Relaxed point defects in Zn3InGaO6 (R3m)

Each is one defect in a periodic cell, named by the atoms that it adds and removes. Nearby atoms may have rearranged, and its site needn't be the most stable one. Unless it was free, the lattice is the bulk crystal's, which may come from another functional.

One interstitial O atom (Ga9In9O55Zn27, charge -2), loosely relaxed in r2SCAN:
100
Lattice="-4.932 -8.5425 0 4.932 -8.5425 0 1.644 -4.7458 13.7976" pbc="T T T"
Zn 0.022 -17.072 0.085
Zn 1.641 -14.261 0.081
Zn -1.671 -8.53 0.083
O -0.089 -15.135 0.525
O -3.289 -9.601 0.525
O -1.559 -6.593 0.522
O -1.642 -12.338 0.61
O 1.642 -12.31 0.578
O 0.023 -9.505 0.574
O 3.262 -9.508 0.577
O 1.646 -6.643 0.609
O 0 -3.797 0.607
O -3.289 -7.593 2.027
Ga 0.111 -15.248 2.547
Ga -3.289 -9.37 2.543
Ga -1.754 -6.707 2.547
O -1.625 -14.249 2.616
Ga -1.663 -12.348 2.582
Ga 1.64 -12.223 2.603
O -3.293 -11.37 2.615
O -0.017 -11.393 2.583
O 3.299 -11.395 2.587
Ga 0.093 -9.543 2.597
Ga 3.191 -9.543 2.601
O 1.64 -8.524 2.588
Ga 1.642 -6.62 2.58
O -0.024 -5.707 2.614
Ga 0.013 -3.808 2.579
O 1.643 -13.977 2.743
O -1.428 -8.67 2.735
O 4.71 -8.669 2.738
O 0.021 -15.193 4.561
O -1.641 -12.335 4.568
O -3.287 -9.473 4.56
O -1.656 -6.649 4.562
O 1.646 -6.646 4.571
O -0.009 -3.793 4.57
O 1.638 -12.233 4.665
O 0.079 -9.536 4.661
O 3.204 -9.533 4.67
Zn -0.037 -17.103 5.063
Zn -1.609 -14.252 5.102
Zn 1.65 -14.18 5.06
Zn -3.289 -11.359 5.101
Zn -1.605 -8.56 5.068
Zn -0.022 -5.708 5.105
Zn -0.024 -11.394 5.226
Zn 3.304 -11.396 5.222
Zn 1.638 -8.517 5.218
O -0.002 -17.083 7.097
O -1.645 -14.234 7.104
O 1.644 -14.239 7.095
O -3.295 -11.394 7.103
O -1.649 -8.544 7.097
O -0.003 -5.701 7.107
O -0.035 -11.406 7.201
O 3.291 -11.41 7.199
O 1.627 -8.525 7.198
Zn 1.641 -18.029 7.677
Zn 0.007 -15.186 7.68
Zn 3.275 -15.196 7.687
Zn -1.684 -12.354 7.746
Zn 1.622 -12.366 7.708
Zn 4.947 -12.357 7.713
Zn -0.032 -9.49 7.712
Zn 3.294 -9.484 7.681
Zn 1.647 -6.618 7.715
O 3.291 -9.49 9.642
O 1.656 -18.052 9.658
O -0.006 -15.171 9.661
O 3.289 -15.187 9.671
O -1.654 -12.345 9.708
O 1.627 -12.344 9.679
O 4.956 -12.345 9.679
O -0.013 -9.505 9.682
O 1.651 -6.622 9.683
In 0.007 -17.087 10.703
In 3.292 -11.39 10.71
In 1.646 -8.545 10.712
In 1.648 -19.934 10.805
In 3.288 -17.092 10.762
In -1.64 -14.235 10.804
In 1.642 -14.234 10.762
In 4.937 -14.232 10.775
In -0.001 -11.395 10.795
O 1.636 -16.142 11.821
O 3.29 -13.273 11.826
O 1.675 -10.428 11.811
O 4.91 -10.422 11.812
O 0.015 -7.601 11.824
O 3.297 -7.627 11.808
O 0.009 -13.294 11.873
O -1.64 -10.434 11.87
O 1.644 -4.751 11.878
Zn 1.641 -16.136 13.791
Zn 3.287 -13.288 13.79
Zn 1.683 -10.419 13.774
Zn 4.895 -10.414 13.775
Zn 0 -7.597 13.791
Zn 3.293 -7.642 13.771

One interstitial O atom (Ga9In9O55Zn27, charge -1, atomic moments summing to 0.9 μB), loosely relaxed in r2SCAN:
100
Lattice="-4.932 -8.5425 0 4.932 -8.5425 0 1.644 -4.7458 13.7976" pbc="T T T"
Zn 1.592 -14.233 0.032
Zn -1.654 -8.584 0.039
Zn -4.852 -8.498 0.036
Zn -0.034 -5.714 0.014
Zn -1.635 -2.832 -0.001
O -0.127 -15.107 0.546
O -3.276 -9.637 0.544
O -1.649 -12.341 0.614
O 1.649 -12.306 0.588
O 0.043 -9.503 0.583
O 3.33 -9.471 0.602
O -1.665 -6.649 0.593
O 1.607 -6.643 0.616
O -0.018 -3.829 0.615
O -3.413 -7.654 1.966
Ga 0.056 -15.151 2.564
O -1.656 -14.236 2.618
Ga -1.658 -12.341 2.582
Ga 1.654 -12.235 2.594
O -3.299 -11.396 2.616
O -0.01 -11.393 2.577
O 3.307 -11.379 2.575
Ga -3.226 -9.456 2.556
Ga 0.098 -9.531 2.594
Ga 3.245 -9.521 2.571
O 1.669 -8.531 2.578
Ga -1.757 -6.71 2.593
Ga 1.625 -6.63 2.586
O -0.051 -5.724 2.6
Ga 0.001 -3.822 2.585
O 1.656 -14.015 2.714
O -1.445 -8.643 2.688
O -0.136 -17.17 2.822
O 0.006 -15.152 4.559
O -1.634 -12.327 4.565
O 1.655 -12.235 4.626
O -3.244 -9.498 4.554
O 0.092 -9.528 4.621
O 3.258 -9.515 4.611
O -1.669 -6.663 4.569
O 1.633 -6.646 4.565
O -0.01 -3.806 4.565
Zn 0.023 -17.078 5.075
Zn -1.644 -14.233 5.129
Zn 1.647 -14.172 5.088
Zn -3.293 -11.382 5.129
Zn -1.585 -8.571 5.099
Zn -0.028 -5.713 5.129
Zn -0.009 -11.393 5.211
Zn 3.313 -11.384 5.207
Zn 1.669 -8.525 5.198
O 0.009 -17.076 7.086
O -1.646 -14.227 7.115
O 1.648 -14.227 7.098
O -3.289 -11.393 7.116
O -1.632 -8.545 7.104
O -0.006 -5.697 7.114
O -0.007 -11.39 7.183
O 3.301 -11.389 7.176
O 1.649 -8.521 7.168
Zn 1.65 -18.025 7.685
Zn 0.008 -15.178 7.683
Zn 3.276 -15.193 7.695
Zn 4.944 -12.351 7.719
Zn -1.653 -12.339 7.733
Zn 1.647 -12.347 7.72
Zn 0.001 -9.48 7.719
Zn 3.304 -9.473 7.698
Zn 1.645 -6.619 7.716
O 1.646 -18.04 9.659
O -0.006 -15.179 9.658
O 3.283 -15.187 9.673
O -1.653 -12.343 9.694
O 1.632 -12.345 9.688
O 4.938 -12.347 9.682
O -0.011 -9.498 9.687
O 3.275 -9.497 9.657
O 1.641 -6.633 9.68
In -0.002 -17.085 10.714
In 3.28 -11.391 10.737
In 1.638 -8.548 10.738
In 1.638 -19.928 10.773
In 3.281 -17.086 10.762
In -1.643 -14.242 10.775
In 1.637 -14.243 10.765
In 4.936 -14.237 10.768
In -0.01 -11.396 10.779
O 1.631 -16.145 11.83
O 3.293 -13.285 11.838
O 1.642 -10.443 11.848
O 4.906 -10.426 11.81
O 0.006 -7.593 11.839
O 3.288 -7.623 11.811
O 0.001 -13.296 11.86
O -1.652 -10.437 11.857
O 1.654 -4.74 11.862
Zn 1.635 -16.139 13.793
Zn 3.317 -13.286 13.796
Zn 4.847 -10.415 13.761
Zn 3.268 -7.681 13.762

One interstitial Zn atom (Ga9In9O54Zn28, charge +2), relaxed in r2SCAN:
100
Lattice="-4.932 -8.5425 0 4.932 -8.5425 0 1.644 -4.7458 13.7976" pbc="T T T"
Zn -0.02 -11.397 0.03
Zn -1.652 -8.52 0.022
Zn -3.279 -5.708 0.021
Zn -0.016 -5.703 0.026
Zn 3.275 -5.678 0.02
Zn 1.647 -2.862 0.021
Zn 1.499 -8.455 0.141
Zn -1.645 -3.016 0.144
Zn -4.797 -8.465 0.152
O 3.275 -9.497 0.511
O -0.007 -15.13 0.65
O 1.603 -12.371 0.648
O -1.657 -12.342 0.639
O -0.049 -9.504 0.648
O -3.243 -9.521 0.652
O -1.647 -6.64 0.665
O 1.636 -6.593 0.663
O 0.036 -3.827 0.664
O -0.017 -17.09 2.497
O 3.286 -11.384 2.548
O 1.645 -8.541 2.548
Ga -0.01 -15.179 2.612
O -1.658 -14.236 2.648
Ga -1.65 -12.335 2.595
Ga 1.62 -12.341 2.61
O -3.301 -11.395 2.647
O -0.011 -11.39 2.586
Ga -3.292 -9.496 2.614
Ga -0.018 -9.502 2.61
Ga 3.285 -9.49 2.575
Ga -1.648 -6.642 2.634
Ga 1.636 -6.632 2.635
Ga 0.002 -3.807 2.637
O 1.645 -14.242 2.654
O -1.653 -8.532 2.653
O -0.009 -5.698 2.663
O 3.303 -9.485 4.528
O -0.001 -15.226 4.561
O -1.625 -12.325 4.566
O 1.637 -12.319 4.56
O -3.323 -9.474 4.562
O 0.014 -9.507 4.56
O 1.637 -6.657 4.625
O -1.635 -6.64 4.639
O -0.015 -3.8 4.625
Zn -1.612 -14.219 5.123
Zn 1.618 -14.222 5.122
Zn -3.259 -11.372 5.126
Zn 3.258 -11.367 5.142
Zn -1.645 -8.576 5.123
Zn 1.652 -8.584 5.14
Zn -0.012 -17.093 5.209
Zn 0.001 -11.389 5.199
Zn 0.001 -5.699 5.196
O -1.595 -14.205 7.098
O 1.593 -14.197 7.098
O -3.24 -11.363 7.101
O 3.237 -11.356 7.108
O -1.637 -8.604 7.098
O 1.651 -8.604 7.107
O 0.004 -17.082 7.171
O 0.001 -11.386 7.168
O 0 -5.699 7.319
Zn 3.112 -15.286 7.543
Zn 4.93 -12.149 7.55
Zn 1.815 -6.742 7.546
Zn 1.652 -18.034 7.764
Zn 0.003 -15.18 7.763
Zn -1.634 -12.332 7.752
Zn 1.633 -12.327 7.756
Zn 0.005 -9.5 7.755
Zn 3.298 -9.487 7.772
O 3.168 -15.256 9.579
O 4.926 -12.204 9.582
O 1.767 -6.722 9.58
In 0.002 -5.7 9.563
O 1.648 -18.04 9.718
O -0.001 -15.182 9.717
O -1.677 -12.36 9.717
O 1.667 -12.358 9.719
O -0.003 -9.462 9.719
O 3.282 -9.498 9.719
In 1.648 -19.931 10.808
In 0.002 -17.086 10.775
In 3.285 -17.093 10.808
In -1.637 -14.239 10.809
In 1.637 -14.239 10.808
In -0.002 -11.393 10.772
In 3.279 -11.387 10.807
In 1.646 -8.554 10.808
O 1.661 -16.129 11.87
O -0.001 -13.277 11.874
O 3.284 -13.286 11.909
O -1.632 -10.452 11.873
O 4.932 -10.461 11.865
O 1.633 -10.45 11.878
O 0.003 -7.601 11.91
O 3.275 -7.588 11.866
O 1.645 -4.749 11.91
Zn 4.928 -14.243 12.261

One interstitial Zn atom (Ga9In9O54Zn28, charge +1, atomic moments summing to 0.7 μB), loosely relaxed in r2SCAN:
100
Lattice="-4.932 -8.5425 0 4.932 -8.5425 0 1.644 -4.7458 13.7976" pbc="T T T"
Zn -0.021 -11.396 0.029
Zn -1.653 -8.521 0.01
Zn -3.28 -5.705 0.009
Zn -0.016 -5.7 0.013
Zn 3.274 -5.679 0.019
Zn 1.648 -2.862 0.019
Zn 1.497 -8.454 0.14
Zn -1.647 -3.015 0.141
Zn -4.795 -8.461 0.154
O 3.273 -9.496 0.511
O -0.005 -15.12 0.663
O 1.6 -12.374 0.661
O -1.658 -12.342 0.653
O -3.236 -9.522 0.664
O -0.056 -9.502 0.661
O -1.647 -6.639 0.666
O 1.632 -6.587 0.672
O 0.038 -3.829 0.674
O -0.016 -17.088 2.497
O 1.645 -8.542 2.549
Ga -0.009 -15.177 2.615
Ga -1.649 -12.334 2.601
Ga 1.621 -12.34 2.613
O -0.011 -11.388 2.591
O 3.286 -11.385 2.551
Ga -3.292 -9.494 2.616
Ga -0.019 -9.5 2.613
Ga 3.286 -9.491 2.559
Ga -1.646 -6.641 2.632
Ga 1.634 -6.631 2.635
Ga 0.003 -3.808 2.637
O -1.658 -14.235 2.656
O 1.646 -14.241 2.661
O -3.301 -11.393 2.654
O -1.653 -8.531 2.66
O -0.011 -5.699 2.663
O 3.305 -9.481 4.515
O -0.002 -15.229 4.559
O -1.623 -12.321 4.566
O 1.64 -12.314 4.558
O -3.33 -9.47 4.559
O 0.016 -9.505 4.557
O 1.637 -6.658 4.616
O -1.635 -6.64 4.629
O -0.017 -3.798 4.617
Zn -1.615 -14.218 5.123
Zn 1.618 -14.222 5.12
Zn -3.263 -11.37 5.125
Zn 3.261 -11.359 5.145
Zn -1.648 -8.574 5.12
Zn 1.656 -8.583 5.142
Zn -0.016 -17.092 5.218
Zn 0.004 -11.386 5.204
Zn -0.001 -5.698 5.21
O -1.588 -14.205 7.087
O 1.593 -14.197 7.085
O -3.236 -11.36 7.09
O 3.24 -11.353 7.1
O -1.635 -8.609 7.084
O 1.655 -8.608 7.098
O 0.005 -17.082 7.171
O 0.004 -11.388 7.164
O 0.003 -5.7 7.29
Zn 3.119 -15.286 7.553
Zn 4.934 -12.154 7.566
Zn 1.816 -6.74 7.562
Zn 1.656 -18.033 7.773
Zn 0.008 -15.177 7.773
Zn -1.635 -12.334 7.756
Zn 1.641 -12.331 7.76
Zn 0.006 -9.499 7.759
Zn 3.298 -9.488 7.783
O 3.137 -15.275 9.563
O 4.927 -12.177 9.569
O 1.795 -6.739 9.566
In 0.005 -5.702 9.569
O 1.646 -18.041 9.72
O -0.002 -15.187 9.72
O -1.672 -12.359 9.714
O 1.661 -12.356 9.717
O -0.003 -9.472 9.717
O 3.279 -9.5 9.723
In 1.638 -19.936 10.793
In -0.003 -17.092 10.775
In 3.281 -17.087 10.798
In -1.644 -14.246 10.795
In 1.641 -14.246 10.798
In -0.004 -11.398 10.765
In 3.288 -11.393 10.795
In 1.645 -8.547 10.797
O 1.65 -16.135 11.881
O -0.002 -13.283 11.871
O 3.255 -13.272 11.939
O -1.638 -10.452 11.869
O 1.635 -10.451 11.872
O 4.929 -10.46 11.877
O 0 -7.63 11.938
O 3.276 -7.593 11.877
O 1.674 -4.733 11.947
Zn 4.928 -14.238 12.219

One interstitial Ga atom (Ga10In9O54Zn27, charge +3), loosely relaxed in r2SCAN:
100
Lattice="-4.932 -8.5425 0 4.932 -8.5425 0 1.644 -4.7458 13.7976" pbc="T T T"
Zn -1.655 -14.212 0.021
Zn -3.274 -11.409 0.021
Zn -0.022 -11.401 0.03
Zn -1.65 -8.519 0.023
Zn -3.274 -5.71 0.022
Zn -0.016 -5.704 0.027
Zn -4.754 -8.437 0.204
Zn 1.462 -8.429 0.192
Zn -1.64 -3.061 0.191
O 3.278 -9.495 0.395
O 1.598 -12.376 0.644
O -1.654 -12.342 0.637
O -0.055 -9.51 0.644
O -0.007 -15.118 0.653
O -3.233 -9.528 0.652
O -1.645 -6.641 0.666
O 1.638 -6.579 0.664
O 0.05 -3.833 0.664
O -0.035 -17.104 2.465
O 3.286 -11.364 2.506
O 1.664 -8.554 2.506
Ga -0.012 -15.177 2.619
O -1.657 -14.237 2.65
Ga -1.647 -12.337 2.598
Ga 1.616 -12.342 2.613
O -3.298 -11.399 2.648
O -0.011 -11.394 2.577
Ga -3.287 -9.505 2.619
Ga -0.018 -9.511 2.614
Ga -1.647 -6.645 2.64
Ga 1.639 -6.63 2.643
Ga 0.007 -3.806 2.644
O 1.645 -14.243 2.655
Ga 3.285 -9.492 2.65
O -1.65 -8.537 2.654
O -0.009 -5.699 2.671
O 0 -15.238 4.557
O -1.618 -12.326 4.568
O 1.642 -12.312 4.554
O -3.326 -9.474 4.557
O 0.025 -9.51 4.554
O 3.299 -9.485 4.565
O 1.64 -6.666 4.622
O -1.638 -6.644 4.643
O -0.023 -3.788 4.622
Zn -1.608 -14.22 5.121
Zn 1.616 -14.219 5.113
Zn -3.252 -11.375 5.124
Zn -1.638 -8.583 5.116
Zn 0 -17.093 5.225
Zn 0.003 -11.392 5.211
Zn 3.251 -11.373 5.164
Zn 1.639 -8.579 5.164
Zn 0 -5.695 5.181
O -1.589 -14.199 7.098
O 1.584 -14.189 7.091
O -3.231 -11.36 7.101
O 3.229 -11.355 7.124
O -1.634 -8.608 7.094
O 1.647 -8.604 7.124
O 0.005 -17.083 7.179
O 0 -11.382 7.184
O 0.002 -5.69 7.285
Zn 3.093 -15.29 7.501
Zn 4.934 -12.119 7.534
Zn 1.834 -6.743 7.531
Zn 1.654 -18.032 7.761
Zn 0.004 -15.181 7.759
Zn -1.633 -12.332 7.758
Zn 1.628 -12.329 7.764
Zn 0.001 -9.496 7.764
Zn 3.299 -9.485 7.773
In -0.009 -5.703 9.465
O 3.157 -15.26 9.565
O 4.926 -12.208 9.583
O 1.759 -6.716 9.581
O 1.64 -18.04 9.715
O -0.006 -15.188 9.713
O -1.69 -12.367 9.737
O 1.677 -12.366 9.74
O 3.284 -9.496 9.721
O -0.006 -9.446 9.741
In 1.639 -19.924 10.795
In -0.001 -17.086 10.777
In 3.271 -17.092 10.793
In -1.638 -14.249 10.796
In 1.629 -14.249 10.793
In -0.003 -11.392 10.786
In 3.284 -11.382 10.795
In 1.652 -8.55 10.795
O 1.668 -16.124 11.865
O -0.004 -13.284 11.872
O 3.364 -13.337 11.916
O 4.929 -10.472 11.863
O -1.64 -10.449 11.872
O 1.639 -10.445 11.877
O 3.263 -7.585 11.864
O -0.001 -7.502 11.916
O 1.567 -4.793 11.926
Ga 4.93 -14.237 12.311

One interstitial Ga atom (Ga10In9O54Zn27, charge +1), loosely relaxed in r2SCAN:
100
Lattice="-4.932 -8.5425 0 4.932 -8.5425 0 1.644 -4.7458 13.7976" pbc="T T T"
Zn -4.76 -8.444 0.174
Zn 1.47 -8.432 0.176
Zn -1.636 -3.052 0.168
O 3.275 -9.498 0.436
O -1.653 -12.345 0.611
O -1.646 -6.646 0.637
O -0.003 -15.092 0.653
O 1.582 -12.388 0.653
O -3.209 -9.543 0.653
O -0.075 -9.522 0.652
O 1.64 -6.555 0.669
O 0.072 -3.843 0.669
O -0.01 -17.094 2.447
O 3.295 -11.391 2.502
Ga 3.289 -9.495 2.515
O 1.648 -8.542 2.5
Ga -0.006 -15.174 2.588
Ga 1.62 -12.351 2.589
Ga -1.644 -12.344 2.559
O -0.012 -11.399 2.593
Ga -3.278 -9.509 2.588
Ga -0.023 -9.51 2.588
Ga -1.644 -6.644 2.607
Ga 1.633 -6.623 2.62
Ga 0.015 -3.822 2.62
O 1.656 -14.251 2.667
O -1.657 -14.239 2.655
O -3.292 -11.407 2.655
O -1.65 -8.527 2.666
O -0.016 -5.708 2.665
O 0 -15.241 4.531
O -1.619 -12.33 4.539
O 1.651 -12.312 4.531
O -3.329 -9.473 4.529
O 0.029 -9.501 4.529
O 3.309 -9.486 4.469
O 1.628 -6.661 4.607
O -1.625 -6.636 4.633
O -0.015 -3.814 4.606
Zn -1.611 -14.222 5.082
Zn 1.619 -14.223 5.081
Zn -3.253 -11.377 5.079
Zn 3.27 -11.362 5.104
Zn -1.642 -8.574 5.081
Zn 1.666 -8.586 5.109
Zn -0.012 -17.099 5.175
Zn 0.003 -11.388 5.15
Zn -0.001 -5.703 5.213
O -1.589 -14.211 7.048
O 1.588 -14.202 7.048
O -3.231 -11.359 7.045
O -1.637 -8.61 7.047
O -0.001 -17.09 7.126
O 0.007 -11.391 7.105
O 3.243 -11.349 7.058
O 1.656 -8.607 7.063
O 0.002 -5.694 7.378
Zn 3.092 -15.3 7.535
Zn 4.94 -12.112 7.545
Zn 1.835 -6.752 7.546
Zn 1.653 -18.036 7.72
Zn 0.004 -15.187 7.72
Zn -1.627 -12.332 7.699
Zn 1.637 -12.331 7.703
Zn 0.003 -9.512 7.707
Zn 3.294 -9.49 7.742
Ga -0.003 -5.698 9.398
O 3.253 -15.209 9.524
O 4.934 -12.306 9.527
O 1.671 -6.661 9.528
O -1.658 -12.351 9.647
O 1.659 -12.349 9.65
O 1.642 -18.04 9.667
O -0.004 -15.188 9.668
O 0 -9.481 9.652
O 3.283 -9.498 9.68
In 1.655 -19.946 10.744
In 0.003 -17.087 10.745
In 3.297 -17.091 10.743
In -1.65 -14.228 10.741
In 1.646 -14.23 10.744
In 0.002 -11.395 10.74
In 3.276 -11.403 10.749
In 1.629 -8.549 10.745
O 1.666 -16.125 11.826
O -0.001 -13.289 11.818
O 4.932 -10.473 11.815
O -1.638 -10.447 11.818
O 1.641 -10.444 11.825
O 3.264 -7.583 11.816
In 4.918 -14.242 11.949
O -3.086 -13.175 12.005
O 3.071 -13.166 12.009
O 0 -7.837 12.001
Zn -0.004 -13.277 13.748
Zn -1.633 -10.45 13.748
Zn 1.631 -16.144 13.78
Zn 1.634 -10.447 13.76
Zn 4.922 -10.429 13.763
Zn 3.294 -7.61 13.764

One interstitial Ga atom (Ga10In9O54Zn27, charge +2, atomic moments summing to 0.8 μB), loosely relaxed in r2SCAN:
100
Lattice="-4.932 -8.5425 0 4.932 -8.5425 0 1.644 -4.7458 13.7976" pbc="T T T"
Zn -1.656 -14.214 0.019
Zn -0.021 -11.399 0.028
Zn -1.651 -8.522 0.015
Zn -3.277 -5.708 0.014
Zn -0.016 -5.704 0.022
Zn 1.653 -2.865 0.02
Zn -4.766 -8.443 0.191
Zn 1.475 -8.436 0.184
Zn -1.641 -3.047 0.184
O 3.278 -9.496 0.344
O -1.656 -12.341 0.647
O -0.006 -15.112 0.667
O 1.595 -12.38 0.66
O -3.229 -9.528 0.666
O -0.06 -9.51 0.659
O -1.647 -6.643 0.671
O 1.636 -6.576 0.678
O 0.05 -3.838 0.678
O -0.037 -17.105 2.462
O 3.286 -11.36 2.508
O 1.667 -8.554 2.507
Ga -0.011 -15.176 2.617
Ga -1.648 -12.337 2.599
Ga 1.615 -12.342 2.612
O -0.012 -11.394 2.59
Ga -3.288 -9.504 2.617
Ga -0.019 -9.511 2.612
Ga 3.286 -9.491 2.636
Ga -1.646 -6.645 2.641
Ga 1.637 -6.628 2.642
Ga 0.007 -3.809 2.642
O -1.658 -14.236 2.661
O 1.648 -14.244 2.669
O -3.298 -11.4 2.66
O -1.651 -8.534 2.668
O -0.012 -5.7 2.679
O 0.001 -15.241 4.553
O -1.619 -12.325 4.568
O 1.643 -12.31 4.551
O -3.33 -9.471 4.553
O 0.027 -9.509 4.55
O 3.3 -9.484 4.555
O 1.638 -6.668 4.617
O -1.633 -6.642 4.644
O -0.025 -3.792 4.618
Zn -1.607 -14.222 5.117
Zn 1.62 -14.221 5.11
Zn -3.256 -11.373 5.12
Zn -1.638 -8.58 5.112
Zn -0.004 -17.094 5.227
Zn 0.004 -11.391 5.208
Zn 3.254 -11.371 5.161
Zn 1.643 -8.58 5.161
Zn 0.002 -5.696 5.2
O -1.587 -14.201 7.085
O 1.584 -14.19 7.079
O -3.228 -11.357 7.087
O 3.23 -11.352 7.112
O -1.635 -8.61 7.081
O 1.649 -8.607 7.111
O 0.004 -17.084 7.176
O 0.003 -11.382 7.173
O 0.004 -5.689 7.295
Zn 3.099 -15.289 7.524
Zn 4.937 -12.121 7.553
Zn 1.83 -6.743 7.551
Zn 1.657 -18.032 7.767
Zn 0.004 -15.178 7.765
Zn -1.634 -12.333 7.754
Zn 1.633 -12.331 7.763
Zn 0.001 -9.495 7.763
Zn 3.296 -9.486 7.779
O 3.114 -15.286 9.544
In -0.007 -5.702 9.509
O 4.927 -12.153 9.56
O 1.807 -6.743 9.558
O 1.64 -18.04 9.715
O -0.006 -15.187 9.714
O -1.681 -12.362 9.723
O 1.671 -12.361 9.729
O -0.004 -9.458 9.73
O 3.282 -9.496 9.721
In 1.64 -19.929 10.793
In -0.003 -17.086 10.778
In 3.274 -17.089 10.79
In -1.64 -14.245 10.794
In 1.633 -14.248 10.791
In -0.004 -11.395 10.782
In 3.285 -11.384 10.795
In 1.65 -8.549 10.795
O 1.659 -16.128 11.874
O -0.002 -13.285 11.873
O 4.929 -10.464 11.872
O -1.639 -10.448 11.872
O 1.637 -10.447 11.878
O 3.268 -7.586 11.873
O 3.301 -13.301 11.967
O -0.004 -7.575 11.966
O 1.622 -4.76 11.972
Ga 4.925 -14.241 12.202

One interstitial In atom (Ga9In10O54Zn27, charge +3), loosely relaxed in r2SCAN:
100
Lattice="-4.932 -8.5425 0 4.932 -8.5425 0 1.644 -4.7458 13.7976" pbc="T T T"
Zn -1.63 -14.252 0.018
Zn -3.294 -11.372 0.02
Zn -4.927 -8.542 0.009
Zn -1.665 -8.527 0.023
Zn -3.284 -5.72 0.023
Zn -0.005 -11.391 0.091
Zn 3.309 -11.366 0.076
Zn 1.671 -8.527 0.075
O 0.015 -15.189 0.631
O -1.663 -12.351 0.594
O 1.657 -12.368 0.602
O -3.283 -9.477 0.632
O -0.019 -9.462 0.601
O 3.313 -9.471 0.637
O -1.634 -6.637 0.629
O 1.636 -6.614 0.615
O 0.015 -3.815 0.612
Ga -1.641 -12.339 2.546
O 0.004 -11.387 2.535
Ga 1.652 -6.661 2.545
Ga -0.012 -3.78 2.542
O -0.003 -17.086 2.632
Ga -0.007 -15.199 2.573
O -1.639 -14.238 2.594
Ga 1.644 -12.335 2.566
O -3.285 -11.388 2.589
O 3.271 -11.382 2.56
Ga -3.303 -9.493 2.573
Ga 0.002 -9.493 2.566
Ga 3.286 -9.489 2.599
O 1.638 -8.558 2.562
Ga -1.641 -6.643 2.563
O 1.655 -14.251 2.678
O -1.652 -8.526 2.677
O -0.013 -5.701 2.664
O -1.61 -12.319 4.519
O 1.683 -6.702 4.508
O -0.031 -3.736 4.505
O -0.038 -15.207 4.582
O 1.635 -12.312 4.558
O -3.327 -9.521 4.579
O 0.014 -9.511 4.559
O 3.276 -9.497 4.582
O -1.637 -6.642 4.696
Zn 0.159 -5.604 4.945
Zn -1.674 -14.208 5.048
Zn 1.549 -14.193 5.019
Zn -1.66 -8.651 5.021
Zn -0.02 -17.099 5.124
Zn -3.28 -11.435 5.052
Zn 0.004 -11.386 5.17
Zn 3.276 -11.384 5.159
Zn 1.639 -8.558 5.161
Zn -1.471 -6.546 6.735
O -1.818 -14.156 7.03
O -3.313 -11.57 7.032
O 0.113 -5.628 6.981
O 1.606 -14.338 7.135
O 3.268 -11.403 7.141
O 1.62 -8.552 7.143
O -1.754 -8.519 7.139
O 0.055 -17.049 7.184
O 0.009 -11.38 7.153
Zn 1.499 -18.373 7.602
Zn -0.363 -15.132 7.577
Zn 4.873 -12.384 7.743
Zn -1.629 -12.321 7.717
Zn 1.58 -6.669 7.739
Zn 1.639 -12.353 7.769
Zn -0.019 -9.483 7.772
Zn 3.238 -9.519 7.759
In 1.861 -16.004 8.558
O 1.671 -17.905 9.595
O 0.123 -15.226 9.59
O 1.662 -12.389 9.72
O -1.637 -12.335 9.667
O 4.954 -12.33 9.683
O 3.321 -9.474 9.705
O -0.033 -9.45 9.721
O 1.663 -6.632 9.68
O 3.258 -15.205 9.83
In 0.018 -11.38 10.726
In 1.664 -19.946 10.769
In -1.643 -14.22 10.762
In 4.976 -14.217 10.799
In 3.305 -11.384 10.759
In 1.661 -8.534 10.76
In -0.025 -17.098 10.884
In 3.367 -17.096 11.015
In 1.673 -14.167 11.012
O 4.984 -10.455 11.845
O 1.654 -10.44 11.826
O 3.302 -7.544 11.846
O 1.63 -16.146 11.907
O -0.037 -13.274 11.858
O 3.363 -13.249 11.906
O -1.647 -10.482 11.859
O 0.076 -7.553 11.908
O 1.677 -4.732 11.857
Zn 1.644 -10.44 13.772
